Relaxed point defects in NaDyS2 (R-3m)

Each is one defect in a periodic cell, named by the atoms that it adds and removes. Nearby atoms may have rearranged, and its site needn't be the most stable one. Unless it was free, the lattice is the bulk crystal's, which may come from another functional.

P in place of one S atom (Dy12Na12PS23, charge +3), relaxed in HSE06:
48
Lattice="-7.9054 2.2821 -6.5648 -1.9764 -7.9874 -6.5648 -9.8818 1.1411 6.5648" pbc="T T T"
S -11.673 -4.752 -11.016
Dy -9.805 -3.074 -9.807
P -11.29 -5.329 -8.96
S -5.983 -5.739 -8.309
S -7.875 -2.242 -8.269
S -11.886 -2.144 -8.33
Na -9.875 -1.214 -6.646
Na -15.866 -4.479 -6.485
Na -7.762 -4.498 -6.453
Na -11.919 -4.297 -6.318
S -12.069 -0.182 -4.96
S -7.772 -0.109 -4.889
S -7.811 -6.857 -4.762
S -9.851 -3.433 -4.776
S -5.839 -3.443 -4.769
S -13.914 -3.444 -4.721
S -17.895 -3.406 -4.628
Dy -9.969 0.533 -3.722
Dy -13.887 1.066 -3.391
Dy -5.787 1.055 -3.416
Dy -9.841 -5.725 -3.289
Dy -7.841 -2.356 -3.284
Dy -13.804 -5.716 -3.224
Dy -5.913 -5.619 -3.248
Dy -11.918 -2.411 -3.247
Dy -15.829 -2.298 -3.207
Dy -3.935 -2.207 -3.238
S -7.877 -4.602 -1.767
S -9.866 -1.231 -1.825
S -13.788 -1.104 -1.784
S -5.976 -1.064 -1.803
S -15.683 2.275 -1.777
S -11.344 2.303 -1.788
S -11.835 -4.61 -1.727
S -1.949 -1.119 -1.717
Na -4.041 -0.059 -0.053
Na -9.889 -3.451 0.022
Na -6.064 -3.455 -0.034
Na -13.79 -3.315 -0.039
Na -15.695 -0.031 -0.029
Na -11.751 -0.005 -0.012
Na -17.66 3.375 -0.016
Na -7.948 -0.125 0.054
S -13.769 1.173 1.739
S -7.945 -2.309 1.816
S -11.831 -2.158 1.783
S -9.847 1.174 1.783
Dy -9.827 -1.042 3.341

P in place of one S atom (Dy12Na12PS23, charge +2, atomic moments summing to 0.5 μB), relaxed in HSE06:
48
Lattice="-7.9054 2.2821 -6.5648 -1.9764 -7.9874 -6.5648 -9.8818 1.1411 6.5648" pbc="T T T"
S -11.445 -4.804 -10.794
Dy -9.659 -2.978 -9.866
P -10.421 -5.396 -8.993
S -6 -5.725 -8.326
S -11.813 -2.23 -8.341
S -7.803 -2.179 -8.264
Na -15.807 -4.572 -6.569
Na -9.88 -1.15 -6.574
Na -11.971 -4.482 -6.508
Na -7.794 -4.491 -6.491
S -12.002 -0.117 -4.899
S -7.83 -6.842 -4.795
S -13.89 -3.458 -4.777
S -9.883 -3.455 -4.818
S -7.929 -0.056 -4.778
S -5.857 -3.504 -4.75
S -17.801 -3.374 -4.736
Dy -10.117 0.702 -3.353
Dy -5.884 1.111 -3.396
Dy -9.848 -5.703 -3.304
Dy -11.92 -2.417 -3.295
Dy -7.881 -2.352 -3.322
Dy -15.791 -2.275 -3.255
Dy -13.865 1.126 -3.304
Dy -13.848 -5.712 -3.25
Dy -5.91 -5.728 -3.172
Dy -3.969 -2.243 -3.246
S -11.866 -4.617 -1.752
S -7.874 -4.602 -1.776
S -9.892 -1.311 -1.755
S -13.806 -1.145 -1.803
S -5.991 -1.086 -1.821
S -11.843 2.197 -1.802
S -15.769 2.309 -1.778
S -1.979 -1.113 -1.746
Na -13.804 -3.302 -0.059
Na -4.074 -0.079 -0.077
Na -9.867 -3.472 0.003
Na -6.012 -3.439 -0.024
Na -7.951 -0.132 0.048
Na -15.741 -0.005 0.011
Na -11.851 0.05 -0.03
Na -17.713 3.371 0.003
S -11.852 -2.081 1.708
S -7.946 -2.287 1.804
S -13.845 1.162 1.771
S -9.866 1.194 1.757
Dy -9.828 -1.008 3.298

P in place of one S atom (Dy12Na12PS23, charge +1, atomic moments summing to 1 μB), relaxed in HSE06:
48
Lattice="-7.9054 2.2821 -6.5648 -1.9764 -7.9874 -6.5648 -9.8818 1.1411 6.5648" pbc="T T T"
Dy -9.914 -3.286 -9.912
S -5.949 -5.725 -8.351
S -11.872 -2.258 -8.355
S -7.933 -2.287 -8.351
P -9.825 -5.668 -8.324
Na -15.812 -4.556 -6.576
Na -9.882 -1.146 -6.586
Na -11.941 -4.472 -6.536
Na -7.782 -4.492 -6.48
S -3.933 -6.855 -4.767
S -7.903 -6.847 -4.799
S -13.859 -3.416 -4.772
S -9.882 -3.417 -4.8
S -5.909 -3.409 -4.779
S -11.888 -0.017 -4.819
S -7.906 0.024 -4.767
S -17.842 -3.452 -4.716
Dy -9.994 1.079 -3.394
Dy -13.804 -5.704 -3.282
Dy -9.872 -5.696 -3.303
Dy -5.931 -5.701 -3.286
Dy -15.827 -2.289 -3.264
Dy -11.873 -2.306 -3.276
Dy -7.906 -2.283 -3.286
Dy -3.941 -2.276 -3.279
Dy -13.861 1.143 -3.276
Dy -5.831 1.051 -3.348
S -11.849 -4.564 -1.783
S -7.907 -4.564 -1.789
S -5.916 -1.161 -1.793
S -13.838 -1.141 -1.789
S -9.881 -1.111 -1.806
S -1.964 -1.13 -1.786
S -15.807 2.293 -1.784
S -11.834 2.272 -1.806
Na -11.856 -6.843 -0.004
Na -13.839 -3.414 -0.017
Na -9.875 -3.426 -0.012
Na -5.961 -3.438 -0.016
Na -7.87 -0.115 0.028
Na -15.807 -0.004 -0.017
Na -11.835 0.014 -0.035
Na -3.962 0.005 -0.019
S -11.849 -2.234 1.747
S -13.791 1.126 1.748
S -7.915 -2.301 1.794
S -9.865 1.151 1.751
Dy -9.87 -1.112 3.285

P in place of one S atom (Dy12Na12PS23, atomic moments summing to 0.5 μB), relaxed in HSE06:
48
Lattice="-7.9054 2.2821 -6.5648 -1.9764 -7.9874 -6.5648 -9.8818 1.1411 6.5648" pbc="T T T"
Dy -9.89 -3.366 -9.827
P -9.872 -5.699 -8.322
S -5.884 -5.713 -8.347
S -11.879 -2.254 -8.346
S -7.89 -2.239 -8.347
Na -15.828 -4.561 -6.565
Na -11.921 -4.51 -6.572
Na -7.852 -4.534 -6.576
Na -9.877 -1.129 -6.565
Na -7.908 2.282 -6.556
S -7.904 -6.849 -4.799
S -3.941 -6.846 -4.761
S -13.856 -3.421 -4.784
S -9.883 -3.419 -4.798
S -5.924 -3.42 -4.786
S -11.881 -0.013 -4.791
S -7.901 0.011 -4.762
S -17.818 -3.44 -4.73
Dy -13.816 -5.704 -3.293
Dy -9.873 -5.7 -3.304
Dy -5.932 -5.705 -3.287
Dy -15.816 -2.285 -3.264
Dy -11.866 -2.292 -3.292
Dy -7.907 -2.283 -3.287
Dy -3.948 -2.278 -3.289
Dy -13.847 1.141 -3.291
Dy -9.916 1.122 -3.285
Dy -5.885 1.107 -3.264
S -11.845 -4.572 -1.793
S -7.91 -4.565 -1.79
S -9.898 -1.163 -1.792
S -5.916 -1.17 -1.781
S -13.832 -1.139 -1.787
S -1.966 -1.134 -1.793
S -15.812 2.297 -1.792
S -11.886 2.28 -1.792
Na -13.82 -3.427 -0.002
Na -9.889 -3.438 0.001
Na -5.941 -3.428 -0.002
Na -7.891 -0.083 -0.006
Na -15.809 0.014 0
Na -11.849 0.005 -0.014
Na -3.941 -0.002 0
S -11.854 -2.266 1.78
S -7.915 -2.301 1.782
S -13.819 1.137 1.778
S -9.864 1.152 1.75
Dy -9.871 -1.124 3.273

P in place of one S atom (Dy12Na12PS23, charge -1), loosely relaxed in HSE06:
48
Lattice="-7.9054 2.2821 -6.5648 -1.9764 -7.9874 -6.5648 -9.8818 1.1411 6.5648" pbc="T T T"
Na -9.885 -5.701 -13.122
Dy -9.889 -3.479 -9.811
S -5.898 -5.696 -8.361
S -11.874 -2.252 -8.355
S -7.88 -2.258 -8.366
P -9.874 -5.699 -8.315
Na -15.821 -4.564 -6.567
Na -11.834 -4.574 -6.594
Na -7.919 -4.565 -6.586
Na -9.885 -1.133 -6.572
S -7.898 -6.85 -4.773
S -3.974 -6.836 -4.809
S -17.766 -3.407 -4.804
S -13.829 -3.425 -4.802
S -9.885 -3.413 -4.774
S -5.934 -3.424 -4.798
S -11.858 0 -4.786
S -7.908 -0.019 -4.806
Dy -13.844 -5.7 -3.301
Dy -9.879 -5.703 -3.294
Dy -5.915 -5.704 -3.286
Dy -15.805 -2.283 -3.296
Dy -11.861 -2.27 -3.296
Dy -7.901 -2.27 -3.287
Dy -3.948 -2.282 -3.313
Dy -13.825 1.136 -3.296
Dy -9.821 1.18 -3.242
Dy -5.982 1.171 -3.245
S -11.854 -4.567 -1.8
S -7.903 -4.562 -1.792
S -9.896 -1.165 -1.792
S -5.911 -1.167 -1.796
S -13.832 -1.137 -1.787
S -1.978 -1.137 -1.799
S -15.813 2.288 -1.799
S -11.888 2.286 -1.79
Na -13.825 -3.425 -0.005
Na -9.887 -3.428 -0.006
Na -5.921 -3.415 -0.009
Na -15.811 0.012 -0.004
Na -11.849 0.006 -0.005
Na -7.903 0.021 -0.03
Na -3.962 0.006 -0.005
S -11.854 -2.28 1.769
S -7.908 -2.276 1.767
S -13.833 1.143 1.772
S -9.881 1.146 1.785
Dy -9.888 -1.145 3.263
